Relaxed structures from a DFT study of these cases:
- the reaction C4H9S* → C4H9* + S* at a full inhibitor layer of butanethiol (bound by BuSH → C4H9S* + ½ H2; 5.9 per nm²) on bare Mo(110)
- the reaction C4H9S* → C4H8 + SH* at a full inhibitor layer of butanethiol (bound by BuSH → C4H9S* + ½ H2; 5.9 per nm²) on bare Mo(110)

They can include metastable forms and reference structures, such as a clean host or a free molecule. Learned potentials proposed many of the starting structures, and made any amorphous part.

A slab (C36H81Mo88S9), relaxed in r2SCAN+rVV10 with the first 44 atoms held:
214
Lattice="12.9631 0 0 -6.1003 11.8623 0 0 0 30" pbc="T T F"
Mo 6.482 0 6
Mo 9.15 0.539 6
Mo 11.819 1.078 6
Mo 1.525 1.618 6
Mo 4.194 2.157 6
Mo 6.863 2.696 6
Mo 9.532 3.235 6
Mo -0.762 3.774 6
Mo 1.906 4.314 6
Mo 4.575 4.853 6
Mo 7.244 5.392 6
Mo -3.05 5.931 6
Mo -0.381 6.47 6
Mo 2.288 7.01 6
Mo 4.957 7.549 6
Mo 7.625 8.088 6
Mo -2.669 8.627 6
Mo 0 9.166 6
Mo 2.669 9.706 6
Mo 5.338 10.245 6
Mo -4.957 10.784 6
Mo -2.288 11.323 6
Mo 0 0 8.223
Mo 2.669 0.539 8.223
Mo 5.338 1.078 8.223
Mo 8.007 1.618 8.223
Mo 10.676 2.157 8.223
Mo 0.381 2.696 8.223
Mo 3.05 3.235 8.223
Mo 5.719 3.774 8.223
Mo 8.388 4.314 8.223
Mo -1.906 4.853 8.223
Mo 0.763 5.392 8.223
Mo 3.431 5.931 8.223
Mo 6.1 6.47 8.223
Mo 8.769 7.01 8.223
Mo -1.525 7.549 8.223
Mo 1.144 8.088 8.223
Mo 3.813 8.627 8.223
Mo 6.482 9.166 8.223
Mo -3.813 9.706 8.223
Mo -1.144 10.245 8.223
Mo 1.525 10.784 8.223
Mo 4.194 11.323 8.223
Mo 11.795 1.097 10.421
Mo 1.54 1.606 10.443
Mo 6.839 2.72 10.437
Mo 1.885 4.343 10.442
Mo -3.06 5.955 10.437
Mo 7.611 8.097 10.445
Mo 2.654 9.712 10.427
Mo 5.348 10.226 10.443
Mo -2.304 11.338 10.422
Mo 0.394 11.843 10.435
Mo 9.149 0.539 10.452
Mo 4.183 2.159 10.462
Mo 9.541 3.236 10.473
Mo -0.775 3.776 10.468
Mo 4.564 4.85 10.453
Mo 7.24 5.385 10.462
Mo -0.4 6.475 10.458
Mo 2.288 6.997 10.46
Mo 4.97 7.542 10.468
Mo -2.659 8.618 10.451
Mo 0.013 9.163 10.461
Mo -4.948 10.785 10.452
Mo 6.859 11.856 12.549
Mo 5.337 1.041 12.574
Mo 7.981 1.592 12.552
Mo 0.38 2.666 12.575
Mo 3.072 3.204 12.591
Mo 8.381 4.334 12.642
Mo -1.879 4.819 12.619
Mo 6.105 6.469 12.597
Mo 8.81 6.975 12.616
Mo 1.161 8.079 12.59
Mo 3.834 8.601 12.58
Mo -3.779 9.687 12.562
Mo -1.122 10.236 12.568
Mo 4.215 11.282 12.562
Mo 5.758 3.766 12.695
Mo 0.825 5.377 12.672
Mo 3.428 5.919 12.683
Mo -1.515 7.529 12.701
Mo 6.51 9.177 12.726
Mo 1.543 10.79 12.74
Mo 2.641 0.502 12.772
Mo 10.628 2.096 12.762
S 9.184 0.622 14.38
S 3.989 1.92 14.397
S -1.034 3.417 14.399
S 0.195 9.526 14.44
S -4.88 10.965 14.396
S 5.181 8.014 14.476
S -2.829 6.691 14.636
S 7.161 3.816 14.715
S 2.188 5.254 14.704
H 7.358 6.115 15.521
H 2.325 7.52 15.597
H -2.645 8.915 15.604
H 5.15 10.038 15.734
H 0.129 11.444 15.83
H 1.033 0.89 15.922
H 3.993 3.588 16.045
C 7.075 5.165 15.983
C 2.085 6.546 16.031
C -2.9 7.936 16.019
H 8.923 2.242 16.068
H -1.212 4.975 16.143
C 5.06 8.997 16.058
C 0.063 10.384 16.089
C -5.061 11.675 16.11
C 9.011 1.156 16.152
C 3.918 2.504 16.159
C -1.175 3.886 16.187
H 6.03 5.23 16.302
H -3.945 7.956 16.34
H 1.042 6.562 16.362
H 4.037 8.834 16.409
H -0.954 10.18 16.433
H 6.905 11.378 16.443
H 8.042 0.77 16.476
H 2.908 2.274 16.509
H 10.813 3.527 16.52
H 11.095 1.017 16.642
H 5.971 2.095 16.609
H 0.913 3.613 16.588
H 7.085 8.789 16.72
H 2.1 10.143 16.715
H -3.002 11.478 16.668
H 9.027 4.79 16.759
H 4.057 6.227 16.803
H -0.94 7.541 16.789
C 10.128 0.745 17.084
C 4.992 1.98 17.089
C -0.046 3.416 17.082
C 7.996 4.789 17.132
C -1.978 7.505 17.145
C 6.075 8.618 17.112
C 1.093 9.97 17.116
C -3.99 11.274 17.099
H -0.108 2.335 17.244
C 3.022 6.15 17.16
H 4.035 11.52 17.211
H 4.85 0.912 17.284
H 6.002 7.547 17.325
H 1.014 8.895 17.306
H -4.035 10.196 17.281
H 7.778 3.761 17.444
H 2.863 5.092 17.399
H -2.181 6.456 17.392
H 8.125 6.732 18.048
H 2.002 1.247 18.206
H 5.116 3.829 18.17
H -0.005 5.23 18.225
H 2.997 8.031 18.206
H -1.962 9.395 18.177
H 5.945 10.485 18.168
H 0.965 11.817 18.202
H 9.96 2.517 18.291
C 7.892 5.705 18.344
C 1.942 0.174 18.414
C 9.958 1.431 18.442
C 4.963 2.768 18.4
C -0.102 4.155 18.42
C 2.849 6.971 18.431
C -2.123 8.339 18.412
C 5.872 9.417 18.397
C 0.907 10.746 18.418
H 6.855 5.717 18.7
H 8.969 1.187 18.843
H 3.962 2.696 18.842
H 1.813 6.877 18.779
H -3.156 8.263 18.771
H 4.85 9.257 18.759
H -0.107 10.574 18.796
H -5.169 11.861 18.8
H -1.093 4.018 18.869
H 7.004 2.353 19.001
H 1.965 3.808 18.97
H 12.024 1.252 19.072
H 9.854 5.251 19.143
H 2.94 10.518 19.135
H -2.12 11.79 19.114
H 4.84 6.644 19.214
H -0.13 7.986 19.183
H 7.888 9.219 19.163
C 5.997 2.316 19.422
C 0.969 3.719 19.41
C 11.023 1.056 19.462
C 8.814 5.275 19.478
C 3.802 6.545 19.539
C -1.168 7.908 19.516
C 6.86 9.068 19.5
C 1.917 10.39 19.499
C -3.14 11.67 19.485
H 5.813 1.29 19.749
H 0.832 2.678 19.712
H 4.869 11.859 19.722
H 8.559 4.272 19.831
H 3.641 5.5 19.815
H -1.344 6.869 19.806
H 6.763 8.025 19.807
H 1.808 9.352 19.82
H -3.256 10.633 19.807
H 5.983 2.955 20.307
H 0.948 4.334 20.313
H 8.755 5.957 20.329
H 2.851 0.445 20.366
H 10.908 1.631 20.384
H 3.676 7.154 20.438
H -1.277 8.529 20.409
H 6.707 9.693 20.384
H 1.797 11.026 20.379

A slab (C32H73Mo88S9), relaxed in r2SCAN+rVV10 with the first 44 atoms held:
202
Lattice="12.9631 0 0 -6.1003 11.8623 0 0 0 30" pbc="T T F"
Mo 6.482 0 6
Mo 9.15 0.539 6
Mo 11.819 1.078 6
Mo 1.525 1.618 6
Mo 4.194 2.157 6
Mo 6.863 2.696 6
Mo 9.532 3.235 6
Mo -0.762 3.774 6
Mo 1.906 4.314 6
Mo 4.575 4.853 6
Mo 7.244 5.392 6
Mo -3.05 5.931 6
Mo -0.381 6.47 6
Mo 2.288 7.01 6
Mo 4.957 7.549 6
Mo 7.625 8.088 6
Mo -2.669 8.627 6
Mo 0 9.166 6
Mo 2.669 9.706 6
Mo 5.338 10.245 6
Mo -4.957 10.784 6
Mo -2.288 11.323 6
Mo 0 0 8.223
Mo 2.669 0.539 8.223
Mo 5.338 1.078 8.223
Mo 8.007 1.618 8.223
Mo 10.676 2.157 8.223
Mo 0.381 2.696 8.223
Mo 3.05 3.235 8.223
Mo 5.719 3.774 8.223
Mo 8.388 4.314 8.223
Mo -1.906 4.853 8.223
Mo 0.763 5.392 8.223
Mo 3.431 5.931 8.223
Mo 6.1 6.47 8.223
Mo 8.769 7.01 8.223
Mo -1.525 7.549 8.223
Mo 1.144 8.088 8.223
Mo 3.813 8.627 8.223
Mo 6.482 9.166 8.223
Mo -3.813 9.706 8.223
Mo -1.144 10.245 8.223
Mo 1.525 10.784 8.223
Mo 4.194 11.323 8.223
Mo 11.795 1.1 10.419
Mo 1.542 1.609 10.444
Mo 6.838 2.72 10.436
Mo 1.883 4.342 10.441
Mo 4.567 4.852 10.447
Mo 7.246 5.378 10.445
Mo -3.058 5.953 10.437
Mo 7.604 8.093 10.449
Mo -2.657 8.616 10.444
Mo 2.667 9.704 10.448
Mo 5.351 10.228 10.442
Mo -4.949 10.787 10.447
Mo -2.306 11.339 10.422
Mo 0.396 11.841 10.436
Mo 9.147 0.539 10.452
Mo 4.182 2.158 10.465
Mo 9.542 3.234 10.475
Mo -0.775 3.778 10.468
Mo -0.4 6.475 10.46
Mo 2.289 6.999 10.46
Mo 4.968 7.543 10.474
Mo 0.014 9.163 10.462
Mo 12.954 0.004 12.543
Mo 7.97 1.599 12.549
Mo 5.33 1.045 12.579
Mo 0.379 2.67 12.575
Mo 3.076 3.202 12.595
Mo 8.379 4.337 12.643
Mo -1.877 4.818 12.624
Mo 6.094 6.479 12.613
Mo 8.805 6.969 12.607
Mo 1.16 8.08 12.591
Mo 3.83 8.615 12.598
Mo -3.773 9.686 12.552
Mo -1.127 10.239 12.566
Mo 4.213 11.29 12.56
Mo 5.76 3.783 12.687
Mo 0.827 5.378 12.676
Mo 3.423 5.912 12.666
Mo -1.516 7.531 12.703
Mo 6.521 9.193 12.721
Mo 1.54 10.793 12.749
Mo 2.628 0.495 12.783
Mo 10.626 2.098 12.759
S 9.171 0.611 14.363
S 3.948 1.889 14.401
S -1.039 3.408 14.401
S 0.179 9.514 14.436
S -4.927 10.884 14.368
S 5.297 7.91 14.477
S -2.84 6.664 14.619
S 7.162 3.786 14.711
S 2.208 5.276 14.705
H 7.321 6.084 15.511
H 2.353 7.565 15.529
H -2.672 8.87 15.615
H 5.807 8.379 15.683
H 0.14 11.424 15.836
C 7.059 5.132 15.98
C 2.147 6.599 15.998
C -2.928 7.888 16.021
H 0.645 0.575 16.058
H 8.923 2.165 16.114
H 3.771 3.473 16.126
C 0.051 10.363 16.089
C -5.223 11.372 16.142
C 9.038 1.079 16.15
C 3.814 2.383 16.188
C -1.181 3.856 16.194
H -1.255 4.943 16.159
H 6.014 5.175 16.301
H -3.978 7.903 16.332
H 1.121 6.608 16.381
H -0.973 10.179 16.425
H 6.834 10.841 16.445
H 8.092 0.656 16.495
H 2.838 2.026 16.528
H 10.825 3.459 16.539
H 11.14 0.992 16.556
H 5.906 2.102 16.565
H 0.923 3.648 16.551
H -3.132 11.47 16.621
H 4.157 6.283 16.655
H 2.08 10.063 16.715
H 9.021 4.851 16.777
H -0.973 7.467 16.781
C 10.203 0.654 17.013
C 4.952 1.925 17.076
C -0.019 3.418 17.062
C 7.986 4.789 17.132
C 3.15 6.268 17.088
C -2.009 7.447 17.145
C 1.068 9.919 17.116
C -4.064 11.12 17.083
H 4.16 11.421 17.062
H -0.044 2.335 17.217
H -3.949 10.046 17.246
H 4.884 0.848 17.261
H 0.961 8.847 17.301
H 7.821 3.745 17.428
H 2.98 5.244 17.441
H -2.226 6.403 17.396
H 3.219 8.248 17.912
H 7.946 6.727 18.075
H 1.726 1.044 18.229
H 5.035 3.762 18.177
H -0.01 5.223 18.218
H -1.932 9.337 18.171
H 0.989 11.765 18.209
H 10.023 2.332 18.348
C 3.084 7.223 18.271
C 10.057 1.238 18.419
C 4.926 2.694 18.398
C -0.069 4.145 18.407
C 7.8 5.677 18.356
C -2.126 8.288 18.41
C 0.904 10.695 18.422
C -4.288 11.831 18.417
H 6.765 5.593 18.702
H 2.078 7.18 18.707
H 9.089 0.936 18.834
H -3.16 8.247 18.775
H -0.115 10.549 18.8
H -5.252 11.517 18.829
H 6.997 2.313 18.927
H 3.941 2.579 18.866
H 2.023 3.869 18.899
H -1.044 3.973 18.88
H 5.131 7.043 18.942
H 12.14 1.165 18.998
H -2.209 11.816 19.045
H 2.931 10.399 19.14
H 9.788 5.354 19.161
H -0.14 7.86 19.16
C 4.122 6.918 19.34
C 11.172 0.821 19.364
C 6.004 2.263 19.384
C 1.043 3.736 19.363
C 8.747 5.3 19.488
C -1.175 7.831 19.508
C 1.904 10.309 19.503
C -3.196 11.584 19.45
H 5.122 11.595 19.458
H 5.847 1.236 19.72
H 0.953 2.686 19.654
H 4.03 5.888 19.698
H 8.561 4.276 19.823
H -1.39 6.805 19.816
H 1.761 9.276 19.826
H -3.185 10.542 19.775
H 4.019 7.582 20.202
H 2.756 0.345 20.335
H 6.012 2.905 20.267
H 1.022 4.336 20.276
H 11.026 1.236 20.364
H 8.634 5.96 20.351
H -1.245 8.469 20.393
H 1.803 10.952 20.38
